Relaxed structures: amorphous Sb27Ge22Sn15Te36

A learned potential made each cell by melting and quenching, and DFT then relaxed it at 0 K.

A cell of the glass, with its volume free (Ge21Sb26Sn15Te35), relaxed in r2SCAN+rVV10:
97
Lattice="14.4117 0 0 0 14.4117 0 0 0 14.4117" pbc="T T T"
Ge 9.105 1.812 0.026
Te 8.182 13.5 0.225
Sn 5.251 0.323 0.304
Ge 0.37 6.586 0.269
Sn 6.358 8.717 0.324
Ge 0.809 10.62 0.293
Sn 7.855 5.622 0.383
Ge 10.898 11.644 0.552
Ge 1.921 12.915 0.932
Sb 14.288 0.308 1.09
Te 3.675 2.91 1.076
Ge 12.333 4.057 1.072
Te 2.103 8.433 1.147
Te 5.02 11.126 1.376
Sb 10.747 6.18 1.647
Te 8.888 9.454 1.706
Te 13.039 10.334 1.747
Te 7.349 3.122 1.837
Te 11.213 1.889 2.112
Te 0.372 4.607 2.088
Ge 7.549 11.766 2.52
Te 5.52 6.974 2.927
Ge 3.369 13.992 2.941
Sb 13.107 6.966 3.42
Te 10.312 13.068 3.47
Sn 13.226 12.975 3.607
Te 5.905 0.097 3.723
Sn 9.516 3.707 3.689
Sn 4.382 9.718 3.841
Te 2.012 1.604 4.141
Sn 4.648 2.902 4.262
Sb 3.198 5.766 4.291
Sn 8.047 7.833 4.337
Te 2.422 12.045 4.514
Sb 1.326 8.289 4.618
Te 11.469 8.99 4.922
Sb 12.41 4.575 4.959
Te 7.183 10.581 5.191
Sn 13.928 10.649 5.387
Ge 10.028 11.495 5.582
Te 8.658 1.75 5.654
Te 13.024 0.755 5.997
Te 0.517 4.607 6.377
Te 6.798 6.01 6.62
Ge 4.256 6.622 6.592
Sn 6.03 14.093 6.625
Ge 3.968 12.259 6.686
Ge 0.21 7.22 6.824
Sb 3.869 9.426 7.037
Sb 10.76 5.498 7.124
Ge 12.181 7.671 7.131
Sn 1.226 1.463 7.197
Sb 8.984 13.55 7.269
Te 4.924 2.378 7.403
Sb 11.912 13.237 7.714
Sb 8.141 8.784 7.819
Ge 7.641 2.952 7.935
Sb 14.046 11.088 8.347
Te 2.3 13.393 8.42
Sb 3.166 5.424 8.75
Ge 1.941 9.649 8.895
Sn 12.941 4.465 9.062
Ge 1.267 7.333 9.05
Te 9.277 11.193 9.057
Te 10.704 2.668 9.172
Sb 11.91 9.252 9.229
Sb 5.668 9.355 9.253
Sb 8.118 0.686 9.676
Te 6.075 13.027 9.7
Ge 12.099 0.57 9.935
Sn 4.173 0.757 9.979
Sb 9.25 7.166 10.009
Te 0.067 1.69 10.051
Sb 7.03 5.173 10.13
Ge 4.975 6.899 10.178
Sb 13.892 7.765 10.982
Sb 2.794 3.334 11.208
Te 2.909 10.294 11.299
Te 13.919 12.468 11.497
Sb 11.511 5.617 11.813
Sn 8.97 12.721 11.812
Ge 5.33 3.868 11.904
Sb 1.544 5.858 12.348
Ge 0.418 10.104 12.27
Te 6.88 10.354 12.295
Te 6.581 1.626 12.438
Te 11.001 10.441 12.425
Te 11.124 0.436 12.471
Te 9.095 4.185 12.536
Sb 3.893 7.574 12.576
Sb 8.946 8.464 12.552
Te 13.196 3.587 13.028
Te 2.981 13.725 12.999
Sn 1.643 1.861 13.583
Ge 12.736 13.223 13.847
Sb 12.164 7.574 13.996
Sb 4.931 5.171 14.141

A cell of the glass, with its volume free (Ge23Sb28Sn15Te37), relaxed in r2SCAN+rVV10:
103
Lattice="14.8359 0 0 0 14.8359 0 0 0 14.8359" pbc="T T T"
Sb 14.266 0.236 0.381
Ge 7.301 10.776 0.406
Te 3.963 13.148 0.385
Sn 11.823 11.403 0.528
Te 7.049 1.274 0.569
Sb 5.382 5.282 0.553
Sb 9.009 8.646 0.65
Te 0.493 10.781 0.697
Te 9.097 12.717 0.791
Sn 11.937 3.587 1.337
Te 1.864 5.493 1.536
Ge 1.832 14.132 1.577
Sb 7.387 3.803 1.963
Sb 12.378 6.976 2.085
Ge 5.235 14.702 2.237
Te 3.101 1.603 2.331
Sb 4.018 8.966 2.289
Ge 5.86 10.909 2.6
Te 14.477 2.958 2.701
Ge 0.206 7.16 2.692
Ge 1.366 9.361 2.712
Ge 5.239 6.642 2.839
Te 13.104 13.54 3.026
Te 11.921 9.62 3.066
Te 10.311 1.877 3.15
Sb 7.823 7.238 3.367
Ge 0.818 13.049 3.716
Sb 9.631 11.618 4.153
Sb 4.368 12.497 4.246
Ge 11.959 5.529 4.31
Sb 3.94 5.029 4.545
Sn 12.855 1.186 4.623
Sb 6.229 3.275 4.622
Ge 9.869 4.114 4.571
Sb 7.366 9.831 4.595
Ge 0.943 10.697 4.741
Te 8.163 14.098 5.096
Ge 13.948 4.165 5.167
Te 0.753 6.49 5.192
Sn 3.846 1.076 5.527
Sb 7.615 5.576 5.734
Te 1.098 14.756 5.708
Sb 3.323 10.393 5.928
Ge 11.757 7.241 6.047
Sb 14.018 8.776 5.959
Ge 6.123 12.861 6.221
Sb 5.045 6.786 6.576
Ge 10.647 11.009 6.552
Te 10.427 2.885 6.832
Sb 9.637 8.562 6.877
Te 2.739 3.189 7.17
Sn 13.099 12.042 7.21
Te 11.854 14.605 7.441
Sb 6.807 10.705 7.668
Sb 2.407 12.661 7.751
Sb 4.77 14.396 7.923
Sb 9.035 14.519 8.008
Te 12.445 5.757 8.055
Te 6.878 3.105 8.283
Ge 9.14 11.883 8.273
Sb 9.173 4.862 8.437
Te 2.048 7.294 8.605
Sb 4.723 4.895 8.714
Sb 14.749 9.218 8.747
Te 6.354 7.547 9.526
Te 14.757 3.533 9.559
Te 0.907 14.642 9.617
Sb 10.404 8.714 9.656
Ge 12.907 7.546 10.004
Sn 2.467 2.276 10.061
Te 12.629 11.551 10.067
Sn 5.821 12.274 10.062
Te 3.278 11.097 10.154
Ge 9.903 11.265 10.599
Te 10.795 3.55 10.767
Sn 12.748 14.395 10.811
Sn 0.374 5.951 11.002
Sb 8.663 6.867 10.995
Sn 3.586 8.179 10.985
Te 9.572 14.532 11.191
Te 5.078 0.053 11.609
Te 0.759 9.42 11.933
Sn 13.403 2.423 11.984
Te 6.441 3.795 12.077
Sn 2.197 13.578 12.124
Ge 11.222 5.855 12.264
Te 7.164 10.93 12.322
Te 2.904 5.359 12.44
Sn 9.037 2.497 12.857
Sn 7.564 13.689 13.147
Te 1.265 1.541 13.261
Te 13.818 13.035 13.272
Te 13.595 5.032 13.448
Ge 5.187 2.002 13.528
Te 10.912 9.3 13.509
Ge 2.47 10.826 13.575
Sb 7.339 6.886 13.842
Sn 14.234 8.2 14.154
Ge 2.005 7.1 14.292
Sb 4.157 8.737 14.301
Te 11.573 1.356 14.37
Te 9.604 5.138 14.446
Ge 3.127 3.111 14.637

A cell of the glass, with its volume free (Ge21Sb26Sn15Te35), relaxed in r2SCAN+rVV10:
97
Lattice="14.5324 0 0 0 14.5324 0 0 0 14.5324" pbc="T T T"
Te 1.051 3.076 0.146
Sn 3.674 4.862 0.549
Te 11.87 4.785 0.563
Te 6.356 6.315 0.592
Te 6.024 11.733 0.603
Sb 9.244 8.771 0.712
Te 10.551 12.956 0.782
Ge 13.009 11.509 1.169
Sb 3.416 13.813 1.417
Sn 7.62 3.421 1.924
Sn 12.997 7.461 1.997
Ge 4.913 3.221 2.25
Ge 9.554 10.966 2.242
Sn 11.017 1.573 2.298
Te 13.813 14.025 2.304
Ge 2.648 6.404 2.478
Sn 3.205 9.13 2.574
Te 8.151 0.68 2.785
Te 0.242 9.731 2.851
Ge 7.231 11.543 2.865
Ge 3.458 1.409 3.097
Sb 14.199 3.155 3.277
Ge 0.334 5.787 3.319
Sn 7.141 6.31 3.467
Te 10.102 4.032 3.919
Te 2.88 12.282 3.925
Te 10.856 7.625 4.019
Te 6.416 9.254 4.047
Te 4.424 5.189 4.199
Sb 10.837 10.393 4.607
Sn 0.791 13.968 4.723
Ge 6.339 12.837 4.799
Ge 4.914 0.351 4.855
Te 11.727 0.524 5.017
Sb 1.726 2.151 5.034
Ge 9.073 1.639 5.236
Sb 12.399 3.279 5.566
Te 0.998 6.364 5.823
Sn 0.215 9.666 5.768
Te 6.285 2.399 5.897
Sb 3.239 9.601 6.114
Sn 8.382 9.642 6.186
Te 8.484 13.352 6.245
Ge 5.136 11.504 6.582
Te 14.042 12.503 6.772
Te 8.75 6.929 7.011
Sb 12.257 8.79 7.096
Sb 13.057 6.02 7.213
Sb 4.731 7.295 7.323
Te 4.144 13.931 7.305
Sn 6.856 0.475 8.042
Te 14.235 2.254 7.998
Te 10.053 3.592 8.028
Sn 6.027 4.522 8.244
Sb 7.048 11.034 8.422
Ge 2.491 6.067 8.596
Te 3.361 3.559 8.833
Sb 2.068 9.567 8.857
Sb 0.93 14.013 9.126
Te 11.121 14.178 9.11
Ge 11.924 2.16 9.204
Sb 13.612 10.242 9.21
Ge 0.037 6.046 9.485
Ge 8.004 7.481 9.494
Sb 5.651 8.815 9.6
Te 10.423 10.67 9.677
Sb 7.945 2.789 9.873
Te 2.802 11.867 10.18
Ge 13.794 8.072 10.706
Te 7.239 5.445 10.98
Sb 13.228 13.094 11.039
Te 3.225 6.692 11.147
Ge 9.505 8.652 11.067
Ge 14.258 4.217 11.223
Sn 5.234 1.218 11.335
Te 6.596 13.234 11.37
Ge 12.178 2.9 11.536
Te 2.279 0.526 11.615
Sb 9.856 14.519 11.679
Ge 1.802 3.067 12.082
Sb 11.65 7.325 12.087
Sn 1.468 8.87 12.195
Sb 4.192 4.263 12.286
Sb 10.608 11.743 12.407
Sn 10.233 4.562 12.645
Sb 12.439 0.695 12.944
Sb 8.014 10.1 12.937
Sb 5.672 8.143 13.021
Te 0.162 11.692 13.53
Ge 14.022 5.055 13.613
Te 8.208 2.715 13.685
Te 3.619 9.849 14.01
Sn 7.392 14.194 14.109
Te 4.887 1.283 14.27
Sb 11.912 9.164 14.293
Te 0.81 7.152 14.443
Sb 0.884 14.372 14.488

A cell of the glass, with its volume free (Ge23Sb28Sn15Te37), relaxed in r2SCAN+rVV10:
103
Lattice="14.8629 0 0 0 14.8629 0 0 0 14.8629" pbc="T T T"
Te 9.897 0.935 0.205
Sb 1.564 7.353 0.395
Ge 13.168 9.839 0.374
Sb 2.214 4.127 0.609
Sb 6.95 10.071 0.849
Sb 1.855 11.878 0.883
Sb 11.145 8.212 1.054
Sb 2.973 1.257 1.192
Sn 12.462 2.964 1.32
Te 10.128 12.234 1.446
Ge 7.016 14.333 1.842
Sb 5.357 7.831 1.868
Sb 13.956 14.048 1.968
Ge 0.014 10.371 2.123
Ge 9.283 9.817 2.164
Sb 6.279 3.797 2.304
Ge 6.05 12.098 2.336
Te 10.136 4.405 2.465
Te 14.827 4.25 2.64
Ge 3.652 11.613 2.837
Sb 5.281 1.178 2.892
Ge 1.37 0.144 3.062
Te 3.761 4.878 3.055
Sb 0.972 8.096 3.116
Te 12.3 0.966 3.421
Sn 9.213 14.178 3.589
Te 7.383 7.193 3.697
Sb 3.568 9.124 3.863
Te 13.798 11.908 3.927
Te 12.01 8.169 4.08
Ge 11.157 5.677 4.498
Te 2.885 13.477 4.577
Sb 0.724 2.219 4.654
Sb 10.065 10.433 4.651
Te 7.306 12.05 4.662
Ge 12.989 4.003 5.034
Sn 6.626 4.63 5.149
Te 8.114 1.924 5.369
Sb 3.293 3.111 5.675
Sb 6.304 9.142 5.983
Sn 5.424 0.837 6.069
Te 9.263 5.786 6.257
Sn 2.119 10.538 6.262
Te 14.495 5.775 6.448
Te 11.412 12.821 6.84
Sn 2.857 6.22 6.865
Sn 13.296 10.521 6.944
Sn 13.574 0.004 6.955
Sb 9.064 9.137 7.024
Te 12.01 2.775 7.286
Te 4.716 11.277 7.327
Te 2.129 1.121 7.543
Sb 7.642 13.665 7.792
Te 5.541 7.22 8.009
Sn 8.737 2.721 8.115
Te 0.349 12.411 8.054
Sn 11.556 7.189 8.289
Te 1.514 8.56 8.32
Ge 14.023 4.105 8.378
Te 5.778 2.831 8.499
Ge 8.845 11.321 8.629
Ge 1.2 2.905 9.21
Te 9.46 0.178 9.408
Sn 4.085 9.328 9.498
Te 2.64 5.028 9.56
Te 12.461 9.654 9.728
Ge 11.106 12.032 9.744
Te 3.519 13.784 9.72
Te 9.134 6.28 9.815
Te 13.429 0.571 9.938
Ge 6.143 13.973 9.956
Ge 13.53 12.835 10.096
Te 13.202 5.628 10.323
Te 7.392 10.012 10.421
Sn 10.792 3.794 10.568
Ge 5.951 1.453 10.721
Ge 1.471 1.818 11.449
Sn 5.885 5.346 11.389
Ge 6.49 12.16 11.639
Sb 3.851 11.537 11.685
Te 7.903 2.908 11.763
Te 3.549 7.352 11.876
Sb 0.977 9.714 12.039
Ge 3.898 1.705 12.14
Ge 14.525 12.063 12.248
Ge 10.754 12.875 12.258
Sn 9.56 6.926 12.488
Sb 11.444 0.716 12.58
Sb 0.84 14.426 12.823
Te 10.611 9.338 13.149
Te 0.049 3.249 13.165
Sb 4.924 9.309 13.322
Te 11.062 4.723 13.413
Te 4.639 3.742 13.601
Sb 14.099 7.937 13.596
Sb 8.393 12.289 13.647
Sb 3.563 14.411 13.775
Te 7.165 6.532 13.873
Sb 7.363 0.047 14.134
Sb 12.66 12.301 14.184
Ge 13.755 0.978 14.258
Ge 2.469 9.709 14.304
Sn 8.438 3.802 14.608

A cell of the glass, with its volume free (Ge21Sb26Sn15Te35), relaxed in r2SCAN+rVV10:
97
Lattice="14.5803 0 0 0 14.5803 0 0 0 14.5803" pbc="T T T"
Ge 12.346 4.511 0.068
Sb 1.627 4.102 0.251
Te 5.6 2.806 0.765
Te 7.295 6.635 1.032
Te 13.612 2.448 1.153
Te 1.079 11.323 1.196
Ge 8.641 4.379 1.394
Te 9.42 0.47 1.499
Te 6.59 12.555 1.674
Ge 14.37 13.488 1.846
Sn 4.749 5.49 1.954
Ge 14.505 7.424 2.028
Te 3.195 0.608 2.191
Ge 10.758 11.406 2.237
Te 11.029 5.06 2.341
Te 2.524 7.946 2.252
Ge 5.317 10.343 2.438
Sb 7.425 2.468 2.897
Sn 9.395 7.886 2.884
Sb 12.572 9.235 2.966
Sn 11.653 1.96 3.307
Te 12.249 13.328 3.422
Sn 1.981 4.017 3.563
Ge 1.16 14.413 3.672
Sb 5.228 13.926 3.88
Te 14.226 5.714 4.037
Te 7.38 9.566 4.334
Sb 0.29 10.26 4.298
Te 5.68 4.458 4.498
Sb 9.245 11.679 4.537
Te 3.742 11.644 4.594
Te 0.073 2.05 4.69
Sn 8.113 5.948 4.861
Sn 8.435 0.227 5.656
Sb 11.378 7.924 5.678
Te 3.466 1.062 5.954
Te 9.807 3.907 6.13
Te 3.094 7.418 6.061
Sb 14.332 7.968 6.113
Sn 1.856 13.26 6.092
Ge 11.08 10.544 6.196
Sb 13.4 11.95 6.157
Sb 2.652 4.622 7.025
Te 6.685 12.914 7.082
Te 6.743 2.342 7.341
Ge 12.472 4.748 7.268
Te 10.676 0.063 7.462
Te 7.065 6.679 7.476
Ge 5.122 0.316 7.798
Sb 14.215 0.741 8.194
Te 0.029 10.194 8.174
Ge 9.201 5.34 8.322
Sn 0.396 5.977 8.275
Sn 7.574 9.503 8.297
Sb 11.304 6.951 8.497
Te 4.678 10.121 8.501
Ge 3.609 7.719 8.625
Te 10.348 10.753 8.695
Sb 1.929 2.278 9.014
Sb 12.112 2.669 9.107
Sb 4.515 5.159 9.233
Sb 2.1 12.442 9.482
Sb 8.766 13.935 9.517
Ge 7.772 1.859 9.734
Sb 3.741 0.261 10.115
Sb 1.466 7.843 10.226
Sn 12.707 11.354 10.179
Ge 9.332 3.765 10.264
Sb 13.363 4.92 10.455
Sb 14.382 13.792 10.669
Ge 2.569 5.502 11.064
Te 7.938 8.716 11.137
Sb 5.629 2.386 11.334
Ge 4.975 10.225 11.434
Sb 0.981 3.394 11.536
Te 6.442 12.629 11.477
Sn 10.67 7.334 11.658
Ge 9.983 0.124 11.854
Sb 12.19 1.628 11.938
Te 13.156 9.067 11.882
Te 7.418 4.757 12.026
Te 2.441 11.118 11.958
Ge 11.043 4.132 12.514
Te 10.755 12.264 12.503
Te 1.651 0.443 13.239
Sn 8.222 10.748 13.313
Sb 5.942 0.295 13.396
Te 3.719 5.721 13.51
Ge 8.531 1.027 13.666
Ge 8.979 3.449 13.702
Sn 13.521 0.058 14.098
Ge 2.683 8.265 14.121
Sb 14.372 6.221 14.214
Te 5.091 9.537 14.32
Te 10.252 8.513 14.459
Sn 12.388 10.5 14.474
Sn 3.301 12.864 14.507

A cell of the glass, with its volume free (Ge23Sb28Sn15Te37), relaxed in r2SCAN+rVV10:
103
Lattice="14.8936 0 0 0 14.8936 0 0 0 14.8936" pbc="T T T"
Te 5.74 14.787 0.06
Sn 5.52 5.633 0.354
Sb 3.323 11.211 0.489
Ge 1.46 4.153 0.555
Ge 7.848 8.414 0.729
Te 8.143 4.101 0.941
Sb 7.431 11.083 0.878
Te 10.382 7.468 1.139
Te 14.724 1.97 1.211
Te 13.746 11.991 1.159
Ge 11.927 2.279 1.277
Sb 10.298 11.715 1.26
Ge 3.904 3.382 1.434
Sb 1.1 9.918 1.814
Sn 3.057 14.176 1.755
Sb 0.058 6.025 2.096
Sb 2.602 7.384 2.309
Sb 6.475 2.296 2.4
Te 6.285 7.368 2.626
Te 8.796 0.2 2.652
Ge 10.772 9.529 2.802
Te 12.259 14.863 2.988
Sn 5.229 10.487 3.106
Sn 9.177 5.741 3.28
Te 3.235 1.724 3.477
Te 11.56 3.868 3.518
Ge 0.617 2.132 3.738
Sb 13.232 8.768 3.673
Te 0.904 12.973 3.673
Te 5.101 13.459 3.777
Sn 10.237 12.923 4.112
Te 0.61 4.67 4.507
Ge 14.274 0.095 4.652
Sb 9.891 1.831 4.708
Sb 7.58 11.165 4.795
Sb 7.454 3.506 4.853
Sb 9.283 8.921 4.941
Te 4.371 5.241 5.076
Ge 2.988 12.875 5.299
Sb 13.298 11.078 5.42
Te 3.314 10.287 5.599
Sb 12.621 6.862 5.827
Sb 0.509 7.495 6.216
Sn 6.277 7.137 6.288
Te 6.237 1.57 6.572
Ge 11.022 10.245 6.556
Sb 13.096 14.066 6.806
Sb 6.024 10.267 7.062
Sb 9.042 14.206 7.065
Te 8.653 5.506 7.208
Te 2.726 14.337 7.409
Ge 3.925 4.528 7.535
Sb 0.294 10.147 7.484
Sn 12.707 1.946 7.83
Ge 11.642 8.326 7.892
Te 1.436 3.464 7.953
Sb 10.847 12.29 8.265
Te 6.672 12.971 8.48
Ge 5.748 3.165 8.587
Sn 0.202 5.946 8.604
Te 4.541 6.881 8.667
Sn 0.324 13.194 8.727
Te 9.96 1.425 8.881
Te 7.951 8.96 9.158
Ge 10.102 7.027 9.392
Te 13.412 9.312 9.517
Te 12.605 5.088 9.591
Sn 7.086 5.372 9.643
Ge 8.663 11.422 9.558
Te 3.821 11.207 10.009
Te 13.883 0.724 10.313
Ge 5.198 1.665 10.517
Sb 2.736 0.547 10.632
Sn 2.849 4.294 10.745
Te 1.655 6.946 10.758
Sb 11.401 14.244 10.904
Sb 7.303 0.097 11.029
Te 9.363 3.945 11.448
Sb 5.454 9.453 11.707
Ge 3.462 13.14 11.764
Te 10.829 8.053 12.021
Te 13.275 12.157 11.981
Sn 12.16 2.952 12.058
Sn 13.417 6.641 12.128
Te 9.183 11.78 12.082
Sb 1.206 10.01 12.155
Te 5.322 3.433 12.593
Ge 5.728 13.534 12.646
Te 0.859 3.43 12.734
Ge 6.823 11.361 13.121
Ge 1.88 0.999 13.171
Sn 8.266 1.889 13.302
Te 7.117 7.315 13.342
Ge 9.815 5.881 13.418
Ge 1.802 12.262 13.429
Te 11.011 0.548 13.516
Ge 3.447 9.314 13.472
Sb 14.562 13.829 13.946
Sn 12.248 10.272 14.088
Ge 4.001 1.851 14.311
Te 12.337 4.812 14.345
Sb 2.624 6.935 14.405
Sb 14.845 8.579 14.363
